Relaxed structures: R-3m PdCoO2(01-12) on P63mc InN(11-20)

2 cells of PdCoO2(01-12) on 1 of InN(11-20), with [2-1-10] along [0001]; the film is strained by +1.6% and +0.0% in the plane and −0.5% along its normal. The learned potential PET-MAD placed the film on the substrate, for up to three pairs of terminations. DFT then relaxed up to 6 Å on each side of the interface, with the rest of the substrate held and the rest of the film rigid, and the same atoms of each slab alone.

The interface (10 Co, 26 In, 26 N, 20 O and 10 Pd atoms), relaxed in r2SCAN+rVV10:
92
Lattice="5.723 0 0 0 6.1322 0 0 0 48" pbc="T T F"
N 0.712 1.997 7.435
N 3.573 4.13 7.439
In 2.737 2.245 7.685
In 5.599 3.882 7.688
In 0.01 0.993 9.188
N 3.57 1.031 9.233
N 0.709 5.1 9.234
In 2.872 5.137 9.19
N 0.695 2.032 10.989
In 2.865 2.053 11.027
In 0.003 4.077 11.028
N 3.556 4.099 10.99
In 0.011 1.022 12.769
N 3.566 1.022 12.769
N 0.705 5.11 12.769
In 2.872 5.11 12.769
N 0.705 2.044 14.539
In 2.872 2.044 14.539
In 0.011 4.088 14.539
N 3.566 4.088 14.539
In 0.011 1.022 16.309
N 3.566 1.022 16.309
N 0.705 5.11 16.309
In 2.872 5.11 16.309
N 0.705 2.044 18.079
In 2.872 2.044 18.079
In 0.011 4.088 18.079
N 3.566 4.088 18.079
In 0.011 1.022 19.85
N 3.566 1.022 19.85
N 0.705 5.11 19.85
In 2.872 5.11 19.85
N 0.705 2.044 21.62
In 2.872 2.044 21.62
In 0.011 4.088 21.62
N 3.566 4.088 21.62
In 0.011 1.022 23.39
N 3.566 1.022 23.39
N 0.705 5.11 23.39
In 2.872 5.11 23.39
In 2.849 2.051 25.114
In 5.714 4.079 25.137
N 0.684 2.035 25.191
N 3.549 4.086 25.168
N 3.578 0.977 26.832
N 0.692 5.124 26.893
In 5.721 1.016 27.002
In 2.852 5.103 26.96
In 2.801 2.083 28.443
In 5.696 4.068 28.579
N 0.719 2.096 28.729
N 3.51 4.061 28.733
O 2.386 0.44 30.108
O 5.166 0.378 30.296
Co 0.87 1.511 30.62
Pd 2.358 4.63 30.599
Co 3.801 1.442 30.818
Pd 5.213 4.666 30.984
O 2.338 2.678 31.181
O 5.206 2.648 31.274
O 0.944 1.065 32.525
O 3.766 1.077 32.633
Co 2.343 2.217 33.055
Co 5.227 2.191 33.083
Pd 0.979 5.279 33.069
Pd 3.761 5.288 33.147
O 0.928 3.345 33.583
O 3.786 3.346 33.6
O 2.349 1.734 34.892
O 5.218 1.732 34.914
Co 0.922 2.869 35.419
Co 3.783 2.869 35.419
Pd 2.353 5.934 35.416
Pd 5.214 5.934 35.416
O 2.353 4.003 35.933
O 5.215 4.003 35.933
O 0.923 2.393 37.241
O 3.784 2.393 37.241
Pd 0.923 0.461 37.733
Pd 3.784 0.461 37.733
Co 2.352 3.523 37.766
Co 5.214 3.523 37.766
O 0.922 4.658 38.255
O 3.784 4.658 38.255
O 2.353 3.081 39.627
O 5.214 3.081 39.627
Pd 2.353 1.091 40.022
Pd 5.214 1.091 40.022
Co 0.922 4.298 40.056
Co 3.783 4.298 40.056
O 2.352 5.338 40.581
O 5.213 5.338 40.581

The strained slab of R-3m PdCoO2(01-12) alone (10 Co, 20 O and 10 Pd atoms), relaxed in r2SCAN+rVV10:
40
Lattice="5.723 0 0 0 6.1322 0 0 0 24" pbc="T T F"
O 2.343 0.379 6.844
O 5.205 0.379 6.844
Co 0.912 1.425 7.365
Co 3.774 1.425 7.365
Pd 2.343 4.623 7.397
Pd 5.205 4.623 7.397
O 2.343 2.639 7.813
O 5.205 2.639 7.813
O 0.912 1.053 9.167
O 3.774 1.053 9.167
Co 2.343 2.193 9.654
Co 5.205 2.193 9.654
Pd 0.912 5.257 9.679
Pd 3.774 5.257 9.679
O 0.912 3.329 10.175
O 3.774 3.329 10.175
O 2.343 1.715 11.489
O 5.204 1.716 11.489
Co 0.912 2.851 12.002
Co 3.773 2.851 12.002
Pd 2.343 5.915 11.999
Pd 5.205 5.915 11.999
O 2.343 3.984 12.516
O 5.205 3.984 12.516
O 0.913 2.375 13.824
O 3.774 2.375 13.824
Pd 0.913 0.443 14.316
Pd 3.774 0.443 14.316
Co 2.342 3.505 14.349
Co 5.204 3.505 14.349
O 0.913 4.639 14.838
O 3.774 4.639 14.838
O 2.343 3.062 16.21
O 5.205 3.062 16.21
Pd 2.343 1.072 16.605
Pd 5.204 1.072 16.605
Co 0.912 4.28 16.639
Co 3.773 4.28 16.639
O 2.342 5.32 17.164
O 5.204 5.32 17.164
